Relaxed structures from a DFT study of atomic F adsorbed on Al-terminated RuAl(100) precovered with 5.6 CH3 per nm²

They can include metastable forms and reference structures, such as a clean host or a free molecule. Learned potentials proposed many of the starting structures, and made any amorphous part.

A slab (Al48C6FH18Ru36), relaxed in rev-vdW-DF2 with the first 48 atoms held:
109
Lattice="10.7907 0 0 -4.1503 9.9606 0 0 0 25" pbc="T T F"
Al 0 0 6
Al 4.15 0.83 6
Al 8.3 1.66 6
Al 1.66 2.49 6
Al 5.81 3.32 6
Al -0.83 4.15 6
Al 3.32 4.98 6
Al 7.471 5.81 6
Al 0.83 6.64 6
Al 4.98 7.471 6
Al -1.66 8.3 6
Al 2.49 9.131 6
Ru 2.075 0.415 7.496
Ru 6.225 1.245 7.496
Ru -0.415 2.075 7.496
Ru 3.735 2.905 7.496
Ru 7.886 3.735 7.496
Ru 1.245 4.565 7.496
Ru 5.395 5.395 7.496
Ru -1.245 6.225 7.496
Ru 2.905 7.056 7.496
Ru 7.055 7.886 7.496
Ru 0.415 8.716 7.496
Ru 4.565 9.546 7.496
Al 0 0 8.993
Al 4.15 0.83 8.993
Al 8.3 1.66 8.993
Al 1.66 2.49 8.993
Al 5.81 3.32 8.993
Al -0.83 4.15 8.993
Al 3.32 4.98 8.993
Al 7.471 5.81 8.993
Al 0.83 6.64 8.993
Al 4.98 7.471 8.993
Al -1.66 8.3 8.993
Al 2.49 9.131 8.993
Ru 2.075 0.415 10.489
Ru 6.225 1.245 10.489
Ru -0.415 2.075 10.489
Ru 3.735 2.905 10.489
Ru 7.886 3.735 10.489
Ru 1.245 4.565 10.489
Ru 5.395 5.395 10.489
Ru -1.245 6.225 10.489
Ru 2.905 7.056 10.489
Ru 7.055 7.886 10.489
Ru 0.415 8.716 10.489
Ru 4.565 9.546 10.489
Al 4.134 0.848 11.969
Al 8.299 1.679 11.975
Al 1.676 2.482 11.971
Al 5.83 3.313 11.993
Al -0.837 4.15 12.001
Al 3.32 4.993 11.99
Al 7.449 5.82 12.002
Al 0.814 6.633 11.971
Al 4.998 7.456 11.984
Al -1.648 8.285 11.986
Al 2.5 9.129 11.984
Al 6.628 9.956 11.99
Ru 2.037 0.369 13.518
Ru 6.218 1.228 13.496
Ru -0.404 2.076 13.502
Ru 3.77 2.966 13.529
Ru 1.244 4.556 13.496
Ru -1.298 6.197 13.547
Ru 2.902 7.062 13.502
Ru 7.103 7.909 13.537
Ru 0.435 8.73 13.482
Ru 4.559 9.544 13.507
Ru 7.883 3.798 13.555
Ru 5.389 5.33 13.55
Al 4.122 0.849 14.74
Al 8.296 1.685 14.734
Al 1.688 2.475 14.747
Al 0.806 6.636 14.733
Al 5.006 7.449 14.731
Al -1.595 8.292 14.99
Al 10.746 0.002 15.089
Al 5.846 3.259 15.102
Al -0.809 4.133 15.087
Al 3.286 5.022 15.089
Al 7.413 5.849 15.118
Al 2.501 9.128 15.072
F -1.305 8.428 16.663
C 10.664 0.038 17.078
C 5.838 2.945 17.076
C -0.659 4.068 17.077
C 3.1 5.114 17.075
C 7.277 6.041 17.097
C 2.491 9.09 17.064
H 5.161 2.111 17.34
H 6.839 2.662 17.446
H 0.285 3.596 17.398
H 2.186 5.659 17.37
H 6.253 6.334 17.394
H 7.062 0.05 17.501
H 10.332 1.019 17.459
H 9.31 3.495 17.54
H 3.038 4.113 17.534
H -0.686 5.077 17.522
H -2.831 6.826 17.455
H 3.08 8.245 17.46
H 1.465 8.981 17.456
H 5.81 9.246 17.473
H -3.29 9.781 17.517
H 7.513 5.112 17.636
H 3.948 5.632 17.554
H 5.516 3.821 17.655

A slab (Al48C6FH18Ru36), relaxed in rev-vdW-DF2 with the first 48 atoms held:
109
Lattice="10.7907 0 0 -4.1503 9.9606 0 0 0 25" pbc="T T F"
Al 0 0 6
Al 4.15 0.83 6
Al 8.3 1.66 6
Al 1.66 2.49 6
Al 5.81 3.32 6
Al -0.83 4.15 6
Al 3.32 4.98 6
Al 7.471 5.81 6
Al 0.83 6.64 6
Al 4.98 7.471 6
Al -1.66 8.3 6
Al 2.49 9.131 6
Ru 2.075 0.415 7.496
Ru 6.225 1.245 7.496
Ru -0.415 2.075 7.496
Ru 3.735 2.905 7.496
Ru 7.886 3.735 7.496
Ru 1.245 4.565 7.496
Ru 5.395 5.395 7.496
Ru -1.245 6.225 7.496
Ru 2.905 7.056 7.496
Ru 7.055 7.886 7.496
Ru 0.415 8.716 7.496
Ru 4.565 9.546 7.496
Al 0 0 8.993
Al 4.15 0.83 8.993
Al 8.3 1.66 8.993
Al 1.66 2.49 8.993
Al 5.81 3.32 8.993
Al -0.83 4.15 8.993
Al 3.32 4.98 8.993
Al 7.471 5.81 8.993
Al 0.83 6.64 8.993
Al 4.98 7.471 8.993
Al -1.66 8.3 8.993
Al 2.49 9.131 8.993
Ru 2.075 0.415 10.489
Ru 6.225 1.245 10.489
Ru -0.415 2.075 10.489
Ru 3.735 2.905 10.489
Ru 7.886 3.735 10.489
Ru 1.245 4.565 10.489
Ru 5.395 5.395 10.489
Ru -1.245 6.225 10.489
Ru 2.905 7.056 10.489
Ru 7.055 7.886 10.489
Ru 0.415 8.716 10.489
Ru 4.565 9.546 10.489
Al 4.139 0.827 11.991
Al 8.281 1.673 11.971
Al 1.66 2.503 11.972
Al 5.825 3.31 11.973
Al -0.815 4.142 11.991
Al 3.319 4.981 11.998
Al 7.469 5.822 11.991
Al 0.808 6.655 11.995
Al 4.968 7.466 11.972
Al -1.642 8.288 11.985
Al 2.504 9.12 11.991
Al -4.143 9.956 11.986
Ru 2.069 0.409 13.508
Ru 6.186 1.192 13.527
Ru -0.422 2.057 13.492
Ru 3.745 2.909 13.501
Ru 7.919 3.792 13.527
Ru 1.245 4.619 13.533
Ru 5.396 5.385 13.501
Ru -1.255 6.165 13.543
Ru 2.856 7.035 13.534
Ru 7.058 7.894 13.508
Ru 0.467 8.748 13.544
Ru 4.58 9.559 13.493
Al 8.272 1.679 14.739
Al 1.655 2.513 14.728
Al 5.837 3.303 14.749
Al 4.957 7.467 14.729
Al -1.631 8.281 14.743
Al 0.781 6.672 15.01
Al 0.002 0 15.076
Al 4.105 0.844 15.089
Al -0.791 4.091 15.094
Al 3.337 4.968 15.084
Al 7.44 5.847 15.089
Al 2.56 9.117 15.095
F 0.657 6.75 16.7
C 0.012 -0.001 17.07
C 3.985 0.945 17.078
C -0.724 3.845 17.072
C 3.393 4.933 17.075
C 7.303 5.921 17.077
C 2.807 9.148 17.073
H 3.149 1.589 17.401
H 0.172 3.275 17.375
H 9.194 3.283 17.45
H 6.383 6.439 17.401
H 3.691 8.558 17.375
H 7.116 0.211 17.455
H 0.9 0.513 17.475
H 9.917 0.503 17.492
H 4.902 1.362 17.528
H 2.509 4.425 17.494
H 4.289 4.419 17.462
H 7.278 4.915 17.529
H 3.385 5.954 17.493
H -2.634 6.452 17.532
H 6.665 8.935 17.477
H -0.32 9.913 17.535
H -0.686 4.811 17.598
H 1.937 8.72 17.594

A slab (Al48C6FH18Ru36), relaxed in rev-vdW-DF2 with the first 48 atoms held:
109
Lattice="10.7907 0 0 -4.1503 9.9606 0 0 0 25" pbc="T T F"
Al 0 0 6
Al 4.15 0.83 6
Al 8.3 1.66 6
Al 1.66 2.49 6
Al 5.81 3.32 6
Al -0.83 4.15 6
Al 3.32 4.98 6
Al 7.471 5.81 6
Al 0.83 6.64 6
Al 4.98 7.471 6
Al -1.66 8.3 6
Al 2.49 9.131 6
Ru 2.075 0.415 7.496
Ru 6.225 1.245 7.496
Ru -0.415 2.075 7.496
Ru 3.735 2.905 7.496
Ru 7.886 3.735 7.496
Ru 1.245 4.565 7.496
Ru 5.395 5.395 7.496
Ru -1.245 6.225 7.496
Ru 2.905 7.056 7.496
Ru 7.055 7.886 7.496
Ru 0.415 8.716 7.496
Ru 4.565 9.546 7.496
Al 0 0 8.993
Al 4.15 0.83 8.993
Al 8.3 1.66 8.993
Al 1.66 2.49 8.993
Al 5.81 3.32 8.993
Al -0.83 4.15 8.993
Al 3.32 4.98 8.993
Al 7.471 5.81 8.993
Al 0.83 6.64 8.993
Al 4.98 7.471 8.993
Al -1.66 8.3 8.993
Al 2.49 9.131 8.993
Ru 2.075 0.415 10.489
Ru 6.225 1.245 10.489
Ru -0.415 2.075 10.489
Ru 3.735 2.905 10.489
Ru 7.886 3.735 10.489
Ru 1.245 4.565 10.489
Ru 5.395 5.395 10.489
Ru -1.245 6.225 10.489
Ru 2.905 7.056 10.489
Ru 7.055 7.886 10.489
Ru 0.415 8.716 10.489
Ru 4.565 9.546 10.489
Al 4.163 0.822 12
Al 8.277 1.698 11.979
Al 1.643 2.501 11.977
Al 5.81 3.32 11.986
Al -0.813 4.139 11.977
Al 3.344 4.942 11.979
Al 7.458 5.819 11.999
Al 0.786 6.648 11.979
Al 4.973 7.475 11.979
Al -1.66 8.3 11.986
Al 2.498 9.126 11.979
Al -4.106 9.953 11.979
Ru 2.855 6.98 13.445
Ru 4.616 9.621 13.445
Ru 2.097 0.43 13.512
Ru 6.236 1.193 13.549
Ru -0.456 2.014 13.539
Ru 3.73 2.88 13.512
Ru 7.891 3.761 13.512
Ru 1.286 4.626 13.539
Ru 5.385 5.448 13.549
Ru -1.266 6.21 13.512
Ru 7.003 7.875 13.549
Ru 0.468 8.726 13.549
Al 5.811 3.32 14.729
Al -1.66 8.3 14.728
Al 1.633 2.508 14.756
Al -0.803 4.132 14.756
Al 4.854 7.555 14.861
Al 2.616 9.046 14.861
Al 4.164 0.82 15.104
Al 8.255 1.712 15.083
Al 3.366 4.928 15.083
Al 7.457 5.82 15.104
Al 0.764 6.662 15.084
Al -4.084 9.939 15.084
F 3.735 8.301 16.25
C 4.174 0.808 17.099
C 8.107 1.762 17.075
C 3.516 4.879 17.075
C 7.447 5.83 17.099
C 0.659 6.778 17.075
C -3.977 9.824 17.075
H 7.199 2.305 17.389
H 4.425 4.335 17.388
H -0.181 7.422 17.388
H -3.136 9.18 17.387
H 3.293 0.288 17.513
H 5.067 0.3 17.503
H 8.047 0.754 17.517
H 0.33 0.85 17.542
H 4.167 1.829 17.518
H 8.967 2.268 17.545
H 2.656 4.373 17.546
H 7.463 4.808 17.516
H 0.502 5.791 17.543
H 3.578 5.886 17.517
H 6.55 6.329 17.504
H -2.467 6.356 17.513
H 1.572 7.204 17.521
H 5.901 9.397 17.522

A slab (Al48C6FH18Ru36), relaxed in rev-vdW-DF2 with the first 48 atoms held:
109
Lattice="10.7907 0 0 -4.1503 9.9606 0 0 0 25" pbc="T T F"
Al 0 0 6
Al 4.15 0.83 6
Al 8.3 1.66 6
Al 1.66 2.49 6
Al 5.81 3.32 6
Al -0.83 4.15 6
Al 3.32 4.98 6
Al 7.471 5.81 6
Al 0.83 6.64 6
Al 4.98 7.471 6
Al -1.66 8.3 6
Al 2.49 9.131 6
Ru 2.075 0.415 7.496
Ru 6.225 1.245 7.496
Ru -0.415 2.075 7.496
Ru 3.735 2.905 7.496
Ru 7.886 3.735 7.496
Ru 1.245 4.565 7.496
Ru 5.395 5.395 7.496
Ru -1.245 6.225 7.496
Ru 2.905 7.056 7.496
Ru 7.055 7.886 7.496
Ru 0.415 8.716 7.496
Ru 4.565 9.546 7.496
Al 0 0 8.993
Al 4.15 0.83 8.993
Al 8.3 1.66 8.993
Al 1.66 2.49 8.993
Al 5.81 3.32 8.993
Al -0.83 4.15 8.993
Al 3.32 4.98 8.993
Al 7.471 5.81 8.993
Al 0.83 6.64 8.993
Al 4.98 7.471 8.993
Al -1.66 8.3 8.993
Al 2.49 9.131 8.993
Ru 2.075 0.415 10.489
Ru 6.225 1.245 10.489
Ru -0.415 2.075 10.489
Ru 3.735 2.905 10.489
Ru 7.886 3.735 10.489
Ru 1.245 4.565 10.489
Ru 5.395 5.395 10.489
Ru -1.245 6.225 10.489
Ru 2.905 7.056 10.489
Ru 7.055 7.886 10.489
Ru 0.415 8.716 10.489
Ru 4.565 9.546 10.489
Al 10.774 0.003 11.994
Al 4.136 0.829 11.99
Al 8.299 1.642 11.975
Al 1.686 2.449 11.964
Al 5.804 3.329 11.996
Al -0.875 4.149 11.978
Al 3.322 4.984 11.975
Al 7.47 5.829 11.996
Al 0.833 6.651 11.97
Al 5.034 7.463 11.986
Al -1.651 8.281 12.002
Al 2.479 9.175 11.984
Ru 1.199 4.531 13.411
Ru 2.957 7.135 13.439
Ru 2.043 0.345 13.537
Ru 6.21 1.266 13.513
Ru -0.41 2.087 13.494
Ru 7.869 3.732 13.516
Ru 5.351 5.385 13.546
Ru -1.191 6.218 13.547
Ru 0.433 8.675 13.542
Ru 3.756 2.959 13.565
Ru 7.071 7.951 13.563
Ru 4.563 9.475 13.553
Al 4.126 0.82 14.749
Al 8.305 1.631 14.736
Al 1.67 2.466 14.739
Al 7.471 5.836 14.731
Al 3.197 5.073 14.857
Al 0.953 6.577 14.856
Al 10.75 0.055 15.108
Al 5.83 3.335 15.11
Al -0.871 4.134 15.064
Al 5.037 7.432 15.1
Al -1.618 8.25 15.117
Al 2.469 9.186 15.079
F 2.058 5.789 16.238
C -0.06 0.33 17.089
C 5.851 3.33 17.105
C -0.853 4.146 17.061
C 5.067 7.169 17.081
C -1.462 8.163 17.106
C 2.318 9.231 17.071
H 9.732 0.641 17.446
H 0.641 1.131 17.385
H 4.313 6.436 17.413
H 6.051 6.782 17.401
H -0.547 7.627 17.412
H 1.376 9.715 17.386
H 5.931 2.307 17.511
H -1.29 3.224 17.48
H 4.935 3.777 17.528
H 6.703 3.903 17.511
H 0.169 4.234 17.465
H -1.429 4.994 17.468
H 2.328 8.223 17.517
H 3.143 9.796 17.538
H -2.313 7.636 17.571
H 4.884 8.097 17.641
H -1.418 9.164 17.569
H 6.859 9.39 17.654

A slab (Al48C6FH18Ru36), relaxed in rev-vdW-DF2 with the first 48 atoms held:
109
Lattice="10.7907 0 0 -4.1503 9.9606 0 0 0 25" pbc="T T F"
Al 0 0 6
Al 4.15 0.83 6
Al 8.3 1.66 6
Al 1.66 2.49 6
Al 5.81 3.32 6
Al -0.83 4.15 6
Al 3.32 4.98 6
Al 7.471 5.81 6
Al 0.83 6.64 6
Al 4.98 7.471 6
Al -1.66 8.3 6
Al 2.49 9.131 6
Ru 2.075 0.415 7.496
Ru 6.225 1.245 7.496
Ru -0.415 2.075 7.496
Ru 3.735 2.905 7.496
Ru 7.886 3.735 7.496
Ru 1.245 4.565 7.496
Ru 5.395 5.395 7.496
Ru -1.245 6.225 7.496
Ru 2.905 7.056 7.496
Ru 7.055 7.886 7.496
Ru 0.415 8.716 7.496
Ru 4.565 9.546 7.496
Al 0 0 8.993
Al 4.15 0.83 8.993
Al 8.3 1.66 8.993
Al 1.66 2.49 8.993
Al 5.81 3.32 8.993
Al -0.83 4.15 8.993
Al 3.32 4.98 8.993
Al 7.471 5.81 8.993
Al 0.83 6.64 8.993
Al 4.98 7.471 8.993
Al -1.66 8.3 8.993
Al 2.49 9.131 8.993
Ru 2.075 0.415 10.489
Ru 6.225 1.245 10.489
Ru -0.415 2.075 10.489
Ru 3.735 2.905 10.489
Ru 7.886 3.735 10.489
Ru 1.245 4.565 10.489
Ru 5.395 5.395 10.489
Ru -1.245 6.225 10.489
Ru 2.905 7.056 10.489
Ru 7.055 7.886 10.489
Ru 0.415 8.716 10.489
Ru 4.565 9.546 10.489
Al 4.135 0.831 11.982
Al 8.311 1.677 11.973
Al 1.668 2.503 11.997
Al 5.805 3.303 11.99
Al -0.823 4.136 11.982
Al 3.329 4.994 11.993
Al 7.466 5.816 11.984
Al 0.816 6.629 11.99
Al 4.969 7.453 11.977
Al -1.648 8.317 11.973
Al 2.497 9.129 11.984
Al 6.636 9.954 11.984
Ru 2.025 0.445 13.533
Ru 6.228 1.231 13.494
Ru -0.368 2.041 13.533
Ru 3.731 2.947 13.538
Ru 7.844 3.774 13.53
Ru 1.285 4.578 13.538
Ru 5.426 5.342 13.526
Ru -1.259 6.222 13.493
Ru 2.845 7.063 13.527
Ru 7.056 7.883 13.496
Ru 0.467 8.692 13.53
Ru 4.563 9.545 13.496
Al 4.132 0.83 14.739
Al 8.313 1.682 14.74
Al -0.823 4.134 14.739
Al 4.96 7.441 14.725
Al -1.644 8.32 14.739
Al 3.359 5.038 14.993
Al 1.68 2.521 15.106
Al 5.804 3.253 15.096
Al 7.473 5.85 15.088
Al 0.77 6.609 15.096
Al 2.525 9.148 15.089
Al 6.606 9.909 15.087
F 3.535 5.299 16.666
C 1.717 2.575 17.097
C 5.808 3.015 17.075
C 7.52 5.985 17.076
C 0.546 6.525 17.075
C 2.631 9.239 17.077
C 6.483 9.718 17.07
H 5.87 8.842 17.347
H 7.411 0.122 17.408
H 5.177 2.157 17.368
H 2.316 3.43 17.447
H -0.054 5.644 17.365
H -2.693 6.865 17.406
H 2.155 1.659 17.527
H 0.706 2.675 17.526
H 6.818 2.818 17.474
H 7.981 5.101 17.547
H 6.506 6.08 17.501
H 0.026 7.411 17.478
H 3.066 8.32 17.503
H 1.642 9.371 17.544
H -3.32 9.579 17.541
H 10.173 0.637 17.551
H 5.406 3.902 17.587
H 1.517 6.44 17.584

A slab (Al48C6H18Ru36), relaxed in rev-vdW-DF2 with the first 48 atoms held:
108
Lattice="10.7907 0 0 -4.1503 9.9606 0 0 0 25" pbc="T T F"
Al 0 0 6
Al 4.15 0.83 6
Al 8.3 1.66 6
Al 1.66 2.49 6
Al 5.81 3.32 6
Al -0.83 4.15 6
Al 3.32 4.98 6
Al 7.471 5.81 6
Al 0.83 6.64 6
Al 4.98 7.471 6
Al -1.66 8.3 6
Al 2.49 9.131 6
Ru 2.075 0.415 7.496
Ru 6.225 1.245 7.496
Ru -0.415 2.075 7.496
Ru 3.735 2.905 7.496
Ru 7.886 3.735 7.496
Ru 1.245 4.565 7.496
Ru 5.395 5.395 7.496
Ru -1.245 6.225 7.496
Ru 2.905 7.056 7.496
Ru 7.055 7.886 7.496
Ru 0.415 8.716 7.496
Ru 4.565 9.546 7.496
Al 0 0 8.993
Al 4.15 0.83 8.993
Al 8.3 1.66 8.993
Al 1.66 2.49 8.993
Al 5.81 3.32 8.993
Al -0.83 4.15 8.993
Al 3.32 4.98 8.993
Al 7.471 5.81 8.993
Al 0.83 6.64 8.993
Al 4.98 7.471 8.993
Al -1.66 8.3 8.993
Al 2.49 9.131 8.993
Ru 2.075 0.415 10.489
Ru 6.225 1.245 10.489
Ru -0.415 2.075 10.489
Ru 3.735 2.905 10.489
Ru 7.886 3.735 10.489
Ru 1.245 4.565 10.489
Ru 5.395 5.395 10.489
Ru -1.245 6.225 10.489
Ru 2.905 7.056 10.489
Ru 7.055 7.886 10.489
Ru 0.415 8.716 10.489
Ru 4.565 9.546 10.489
Al 0 0 11.992
Al 4.138 0.836 11.99
Al 8.282 1.672 11.978
Al 1.66 2.49 11.97
Al 5.829 3.308 11.978
Al -0.818 4.144 11.99
Al 3.32 4.98 11.992
Al 7.46 5.819 11.99
Al 0.81 6.654 11.98
Al 4.98 7.47 11.97
Al -1.64 8.287 11.98
Al 2.501 9.122 11.99
Ru 2.068 0.399 13.511
Ru 6.188 1.189 13.54
Ru -0.425 2.063 13.508
Ru 3.746 2.917 13.508
Ru 7.923 3.792 13.54
Ru 1.252 4.581 13.511
Ru 5.388 5.382 13.508
Ru -1.283 6.169 13.546
Ru 2.894 7.042 13.511
Ru 7.066 7.899 13.511
Ru 0.453 8.772 13.546
Ru 4.573 9.559 13.508
Al 1.66 2.49 14.73
Al 4.98 7.471 14.732
Al 8.272 1.679 14.751
Al 5.839 3.301 14.751
Al 0.801 6.66 14.759
Al -1.631 8.281 14.758
Al 10.787 0.005 15.08
Al 4.098 0.867 15.093
Al -0.778 4.113 15.093
Al 3.324 4.976 15.08
Al 7.416 5.844 15.092
Al 2.545 9.097 15.092
C 10.776 0.02 17.078
C 3.971 0.978 17.086
C -0.654 3.998 17.086
C 3.335 4.961 17.078
C 7.264 5.919 17.085
C 2.699 9.026 17.085
H 3.139 1.631 17.401
H 0.188 3.358 17.401
H 6.357 6.464 17.401
H 3.598 8.468 17.401
H 6.929 0.072 17.531
H 9.855 0.473 17.485
H 0.834 0.592 17.49
H 4.888 1.394 17.538
H 9.226 3.565 17.535
H 2.488 4.386 17.49
H 4.257 4.511 17.485
H 7.201 4.914 17.535
H 3.261 5.979 17.498
H 6.696 8.963 17.498
H -0.505 4.984 17.558
H -2.666 6.424 17.556
H 1.832 8.537 17.56
H -0.347 9.954 17.555
